Relaxed surfaces of BaPtSn3 (I4mm)

Miller indices refer to the conventional cell with roughly a = 4.9 Å, c = 11.2 Å. A slab's termination, or an adsorbate's site, needn't be the most stable one. Unless it was free, the lattice is the bulk crystal's, which may come from another functional.

A (112) slab (5 Ba, 5 Pt and 15 Sn atoms), relaxed in r2SCAN with the first 7 atoms held:
25
Lattice="6.5753 0 0 0 6.982 0 0 0 29.0398" pbc="T T F"
Sn 3.67 3.491 12.265
Pt 6.147 0 13.817
Sn 4.287 1.745 14.711
Ba 1.014 3.491 14.72
Sn 4.287 5.236 14.711
Sn 1.817 0 15.223
Pt 4.294 3.491 16.775
Pt 3.079 0 8.656
Sn 1.278 1.88 8.766
Sn 1.278 5.102 8.766
Ba 4.548 3.491 8.859
Sn 5.611 0 9.092
Pt 1.367 3.491 10.981
Sn 6.103 1.715 11.732
Sn 6.103 5.267 11.732
Ba 2.822 0 11.758
Ba 5.763 0 17.579
Sn 2.439 1.753 17.674
Sn 2.439 5.229 17.674
Sn 6.518 3.491 18.253
Pt 2.579 0 19.708
Ba 3.902 3.491 20.629
Sn 0.667 1.688 20.665
Sn 0.667 5.294 20.665
Sn 4.855 0 21.061

A (101) slab (6 Ba, 6 Pt and 18 Sn atoms), relaxed in r2SCAN with the first 12 atoms held:
30
Lattice="6.5753 0 0 -2.8684 9.1518 0 0 0 29.3416" pbc="T T F"
Ba 4.72 0.751 12.414
Ba -0.001 5.327 12.414
Sn 1.419 2.089 13.536
Sn 3.273 6.664 13.536
Pt 3.279 3.999 13.982
Pt -1.443 8.574 13.982
Sn 5.524 3.089 15.055
Sn 0.802 7.665 15.055
Sn 6.141 0.176 15.793
Sn 1.419 4.752 15.793
Ba 2.867 1.502 16.928
Ba -1.855 6.078 16.928
Ba -2.813 9.138 8.123
Sn 3.371 1.303 8.952
Sn -1.262 5.809 9.016
Pt 5.131 3.19 9.739
Pt 0.377 7.863 9.741
Sn 2.659 6.77 10.34
Sn 0.952 2.439 10.356
Sn 3.241 4.05 11.297
Sn -1.566 8.587 11.312
Sn 1.392 7.431 17.998
Sn -0.341 2.807 18.146
Pt 6.161 0.126 18.5
Pt 1.47 4.785 18.513
Sn 3.727 3.75 19.548
Sn -0.963 8.445 19.568
Sn 4.356 0.918 20.4
Sn -0.395 5.457 20.411
Ba 2.824 6.832 21.111

A (100) slab (6 Ba, 6 Pt and 18 Sn atoms), relaxed in r2SCAN:
30
Lattice="4.937 0 0 0 11.144 0 0 0 28.1425" pbc="T T F"
Sn 0 6.589 7.8
Sn 2.469 8.405 7.752
Ba 0 0.038 7.938
Sn 2.469 2.945 7.883
Pt 0 4.001 8.264
Sn 2.469 0.905 10.296
Sn 0 8.299 10.302
Pt 2.469 9.397 10.318
Ba 2.469 5.579 10.393
Sn 0 2.674 10.476
Sn 0 6.474 12.837
Sn 2.469 8.296 12.791
Ba 0 11.073 12.841
Sn 2.469 2.711 12.863
Pt 0 3.82 12.898
Pt 2.469 9.392 15.245
Sn 2.469 0.902 15.306
Ba 2.469 5.501 15.301
Sn 0 8.283 15.279
Sn 0 2.724 15.351
Ba 0 0.007 17.75
Sn 2.469 8.246 17.667
Sn 2.469 2.727 17.84
Pt 0 3.825 17.824
Sn 0 6.477 17.846
Pt 2.469 9.573 19.879
Ba 2.469 5.61 20.204
Sn 2.469 1.017 20.342
Sn 0 8.517 20.259
Sn 0 2.833 20.39

A (103) slab (5 Ba, 5 Pt and 15 Sn atoms), relaxed in r2SCAN with the first 8 atoms held:
25
Lattice="4.937 0 0 -2.4685 9.2676 0 0 0 29.1573" pbc="T T F"
Sn 2.469 5.014 12.352
Sn 0 3.042 13.837
Sn 2.469 9.242 13.865
Ba 0 6.699 14.592
Pt 2.469 3.704 14.716
Sn 2.469 1.069 15.321
Sn 2.469 5.297 16.833
Sn 2.469 8.365 16.805
Sn 0.002 7.921 7.738
Sn 2.472 1.574 7.985
Ba 2.47 5.2 8.637
Pt 0.003 2.158 9.055
Sn 2.472 8.82 9.319
Sn 0.002 7.041 10.808
Sn 0.001 3.981 10.896
Ba 2.47 1.354 11.637
Pt 2.47 7.632 11.766
Ba 0 2.736 17.515
Pt 0 9.091 17.732
Sn -0.002 6.436 18.196
Sn 2.468 4.373 19.828
Sn 2.468 1.413 19.876
Pt 0 4.952 20.383
Ba 2.467 8.051 20.384
Sn -0.001 2.485 21.458
